Relaxed surfaces of Ta5Sn6Ni6 (Cm)

Miller indices refer to the conventional cell with roughly a = 7.2 Å, b = 12.5 Å, c = 7.2 Å, beta = 109.5°. A slab's termination, or an adsorbate's site, needn't be the most stable one. Unless it was free, the lattice is the bulk crystal's, which may come from another functional.

A (001) slab (12 Ni, 12 Sn and 10 Ta atoms), relaxed in RPBE with the first 17 atoms held:
34
Lattice="7.3639 0 0 -3.682 6.3816 0 0 0 27.0902" pbc="T T F"
Ta 2.476 0 10.893
Ta 6.121 2.146 10.891
Ta 2.439 4.236 10.891
Ni 4.911 0 11.585
Ni 1.223 2.122 11.77
Ni 4.905 4.259 11.77
Sn 7.254 0 12.703
Sn 3.735 2.038 12.706
Sn 0.053 4.343 12.706
Ta 1.227 2.12 14.384
Ta -2.455 4.262 14.384
Ni 0.176 0 15.299
Ni 3.594 2.297 15.29
Ni -0.088 4.084 15.29
Sn 2.663 0 15.962
Sn 6.041 1.966 16.038
Sn 2.359 4.416 16.038
Ta 3.679 2.127 7.622
Ta -0.003 4.254 7.622
Ni 2.693 0 8.384
Ni -1.349 2.346 8.382
Ni 2.333 4.035 8.382
Sn 5.176 0 8.984
Sn 1.104 1.917 9.061
Sn 4.786 4.465 9.061
Ta 0.047 0 17.837
Ta 3.657 2.157 17.836
Ta -0.025 4.224 17.836
Ni 2.458 0 18.592
Ni -1.227 2.129 18.627
Ni 2.455 4.253 18.627
Sn 4.91 0 19.457
Sn 1.228 2.126 19.541
Sn -2.454 4.256 19.541

A (001) slab with Cl added as an adsorbate (1 Cl, 12 Ni, 12 Sn and 10 Ta atoms), relaxed in RPBE with the first 26 atoms held:
35
Lattice="7.3639 0 0 -3.682 6.3816 0 0 0 27.0902" pbc="T T F"
Sn 1.228 2.126 6.299
Sn -2.454 4.256 6.299
Sn 4.91 0 6.383
Ni 2.458 0 7.248
Ni -1.227 2.129 7.213
Ni 2.455 4.253 7.213
Ta 0.047 0 8.004
Ta 3.657 2.157 8.004
Ta -0.025 4.224 8.004
Sn 6.041 1.966 9.802
Sn 2.359 4.416 9.802
Sn 2.663 0 9.878
Ni 0.176 0 10.542
Ni 3.594 2.297 10.551
Ni -0.088 4.084 10.551
Ta 1.227 2.12 11.456
Ta -2.455 4.262 11.456
Sn 7.254 0 13.137
Sn 3.735 2.038 13.134
Sn 0.053 4.343 13.134
Ni 1.223 2.122 14.071
Ni 4.905 4.259 14.071
Ni 4.911 0 14.255
Ta 2.476 0 14.947
Ta 6.121 2.146 14.949
Ta 2.439 4.236 14.949
Sn 1.102 1.94 16.776
Sn -2.557 4.457 16.776
Sn 1.476 6.371 16.854
Ni 2.679 0.009 17.443
Ni 2.346 4.044 17.446
Ni -1.347 2.334 17.45
Ta 3.68 2.128 18.223
Ta -0.001 4.257 18.382
Cl -0.004 4.266 20.68

A (001) slab with Cl added as an adsorbate (1 Cl, 12 Ni, 12 Sn and 10 Ta atoms), relaxed in RPBE with the first 26 atoms held:
35
Lattice="7.3639 0 0 -3.682 6.3816 0 0 0 27.0902" pbc="T T F"
Sn 1.228 2.126 6.299
Sn -2.454 4.256 6.299
Sn 4.91 0 6.383
Ni 2.458 0 7.248
Ni -1.227 2.129 7.213
Ni 2.455 4.253 7.213
Ta 0.047 0 8.004
Ta 3.657 2.157 8.004
Ta -0.025 4.224 8.004
Sn 6.041 1.966 9.802
Sn 2.359 4.416 9.802
Sn 2.663 0 9.878
Ni 0.176 0 10.542
Ni 3.594 2.297 10.551
Ni -0.088 4.084 10.551
Ta 1.227 2.12 11.456
Ta -2.455 4.262 11.456
Sn 7.254 0 13.137
Sn 3.735 2.038 13.134
Sn 0.053 4.343 13.134
Ni 1.223 2.122 14.071
Ni 4.905 4.259 14.071
Ni 4.911 0 14.255
Ta 2.476 0 14.947
Ta 6.121 2.146 14.949
Ta 2.439 4.236 14.949
Sn 5.227 0 16.839
Sn 1.108 1.967 16.76
Sn 4.79 4.415 16.76
Ni 2.671 0 17.364
Ni -1.329 2.356 17.504
Ni 2.353 4.025 17.504
Ta 3.713 2.082 18.29
Ta 0.031 4.299 18.29
Cl 3.196 0 19.899

A (001) slab with OH added as an adsorbate (1 H, 12 Ni, 1 O, 12 Sn and 10 Ta atoms), relaxed in RPBE with the first 26 atoms held:
36
Lattice="7.3639 0 0 -3.682 6.3816 0 0 0 27.0902" pbc="T T F"
Sn 1.228 2.126 6.299
Sn -2.454 4.256 6.299
Sn 4.91 0 6.383
Ni 2.458 0 7.248
Ni -1.227 2.129 7.213
Ni 2.455 4.253 7.213
Ta 0.047 0 8.004
Ta 3.657 2.157 8.004
Ta -0.025 4.224 8.004
Sn 6.041 1.966 9.802
Sn 2.359 4.416 9.802
Sn 2.663 0 9.878
Ni 0.176 0 10.542
Ni 3.594 2.297 10.551
Ni -0.088 4.084 10.551
Ta 1.227 2.12 11.456
Ta -2.455 4.262 11.456
Sn 7.254 0 13.137
Sn 3.735 2.038 13.134
Sn 0.053 4.343 13.134
Ni 1.223 2.122 14.071
Ni 4.905 4.259 14.071
Ni 4.911 0 14.255
Ta 2.476 0 14.947
Ta 6.121 2.146 14.949
Ta 2.439 4.236 14.949
Sn 1.099 1.946 16.768
Sn -2.552 4.459 16.777
Sn 1.475 6.371 16.852
Ni 2.675 0.02 17.442
Ni 6.015 2.329 17.454
Ni 2.347 4.051 17.458
Ta 3.678 2.134 18.209
Ta 0.021 4.257 18.404
O -0.02 4.268 20.315
H 0.757 4.394 20.88

A (001) slab (12 Ni, 12 Sn and 10 Ta atoms), relaxed in RPBE with the first 26 atoms held:
34
Lattice="7.3639 0 0 -3.682 6.3816 0 0 0 27.0902" pbc="T T F"
Sn 1.228 2.126 6.299
Sn -2.454 4.256 6.299
Sn 4.91 0 6.383
Ni 2.458 0 7.248
Ni -1.227 2.129 7.213
Ni 2.455 4.253 7.213
Ta 0.047 0 8.004
Ta 3.657 2.157 8.004
Ta -0.025 4.224 8.004
Sn 6.041 1.966 9.802
Sn 2.359 4.416 9.802
Sn 2.663 0 9.878
Ni 0.176 0 10.542
Ni 3.594 2.297 10.551
Ni -0.088 4.084 10.551
Ta 1.227 2.12 11.456
Ta -2.455 4.262 11.456
Sn 7.254 0 13.137
Sn 3.735 2.038 13.134
Sn 0.053 4.343 13.134
Ni 1.223 2.122 14.071
Ni 4.905 4.259 14.071
Ni 4.911 0 14.255
Ta 2.476 0 14.947
Ta 6.121 2.146 14.949
Ta 2.439 4.236 14.949
Sn 1.101 1.913 16.782
Sn 4.784 4.469 16.782
Sn 5.183 0 16.857
Ni 2.696 0.001 17.456
Ni -1.35 2.349 17.459
Ni 2.332 4.033 17.459
Ta 3.68 2.127 18.218
Ta -0.002 4.255 18.217
